Relaxed surfaces of Cs2InAlF6 (Fm-3m)

Miller indices refer to the conventional cell with roughly a = 8.9 Å. A slab's termination, or an adsorbate's site, needn't be the most stable one. Unless it was free, the lattice is the bulk crystal's, which may come from another functional.

A (111) slab (6 Al, 12 Cs, 36 F and 6 In atoms), relaxed in r2SCAN+rVV10:
60
Lattice="6.3198 0 0 0 10.9462 0 0 0 31.8603" pbc="T T F"
In 0 0 8.429
Cs 0 3.894 9.499
Cs 3.16 8.919 9.512
F 3.16 3.099 9.592
F 1.796 0.853 9.706
F 4.523 0.853 9.706
F 1.282 6.688 9.758
F 5.038 6.688 9.758
F 0 9.021 9.771
Al 3.16 1.721 10.689
Al 0 7.392 10.771
F 1.865 2.492 11.722
F 4.455 2.492 11.722
F 3.16 0.268 11.779
Cs 3.16 5.419 11.835
F 0 5.897 11.849
F 1.276 8.145 11.837
F 5.044 8.145 11.837
Cs 0 0.048 12.187
In 0 3.693 13.369
In 3.16 9.093 13.356
Cs 3.16 1.822 14.607
Cs 0 7.312 14.627
F 0 1.516 14.903
F 1.864 4.713 14.882
F 4.456 4.713 14.882
F 3.16 6.936 14.868
F 1.285 10.222 14.877
F 5.035 10.222 14.877
Al 0 0 15.93
Al 3.16 5.473 15.93
F 1.285 0.724 16.983
F 5.035 0.724 16.983
F 3.16 4.01 16.992
F 1.864 6.233 16.978
F 4.456 6.233 16.978
F 0 9.431 16.958
Cs 0 3.634 17.233
Cs 3.16 9.125 17.253
In 3.16 1.854 18.504
In 0 7.253 18.491
Cs 0 10.899 19.674
F 1.276 2.801 20.023
F 5.044 2.801 20.023
F 0 5.049 20.011
Cs 3.16 5.527 20.026
F 1.865 8.454 20.138
F 4.455 8.454 20.138
F 3.16 10.678 20.082
Al 0 3.554 21.089
Al 3.16 9.225 21.171
F 0 1.925 22.09
F 1.282 4.259 22.102
F 5.038 4.259 22.102
F 1.796 10.093 22.154
F 4.523 10.093 22.154
Cs 3.16 2.027 22.348
F 3.16 7.847 22.268
Cs 0 7.052 22.361
In 0 0 23.432

A (111) slab (3 Al, 6 Cs, 18 F and 3 In atoms), relaxed in r2SCAN+rVV10 with the first 10 atoms held:
30
Lattice="6.3198 0 0 -3.1599 5.4731 0 0 0 30.5703" pbc="T T F"
In 0 3.649 13.35
Cs 3.16 1.824 14.64
F 0 1.486 14.879
F -1.873 4.73 14.879
F 1.873 4.73 14.879
Al 0 0 15.93
F 1.287 0.743 16.981
F 5.033 0.743 16.981
F 3.16 3.987 16.981
Cs 0 3.649 17.22
In 0 0 8.231
F 1.827 1.055 9.475
F 4.493 1.055 9.475
F 3.16 3.363 9.475
Cs 0 3.649 9.54
Al 3.16 1.824 10.542
F 3.16 0.336 11.547
F 1.871 2.569 11.547
F 4.449 2.569 11.547
Cs 0 0 12.214
In 3.16 1.824 18.757
F -1.289 2.905 19.892
F 1.289 2.905 19.892
F 0 5.137 19.892
Cs 0 0 20.026
Al 0 3.649 21.067
F 0 2.141 21.991
F -1.306 4.403 21.991
F 1.306 4.403 21.991
Cs 3.16 1.824 22.52

A (110) slab (4 Al, 8 Cs, 24 F and 4 In atoms), relaxed in r2SCAN+rVV10 with the first 16 atoms held:
40
Lattice="6.3198 0 0 0 8.9376 0 0 0 28.4339" pbc="T T F"
In 0 0 12.637
Cs 3.16 2.234 12.637
F 0 2.649 12.637
Al 0 4.469 12.637
F 0 6.289 12.637
Cs 3.16 6.703 12.637
F 1.287 4.469 13.924
F 5.033 4.469 13.924
F 1.873 0 14.51
F 4.447 0 14.51
Al 3.16 0 15.797
F 3.16 1.82 15.797
Cs 0 2.234 15.797
In 3.16 4.469 15.797
Cs 0 6.703 15.797
F 3.16 7.117 15.797
F 1.838 0 8.419
F 4.482 0 8.419
Cs 0 2.016 9.387
Cs 0 6.921 9.387
Al 3.16 0 9.583
In 3.16 4.469 9.609
F 3.16 1.873 9.701
F 3.16 7.065 9.701
F 1.886 0 10.929
F 4.434 0 10.929
F 1.315 4.469 11.293
F 5.005 4.469 11.293
F 1.845 0 17.141
F 4.475 0 17.141
F 1.274 4.469 17.505
F 5.046 4.469 17.505
F 0 2.596 18.733
F 0 6.342 18.733
In 0 0 18.825
Al 0 4.469 18.851
Cs 3.16 2.452 19.047
Cs 3.16 6.485 19.047
F 1.322 4.469 20.014
F 4.998 4.469 20.014
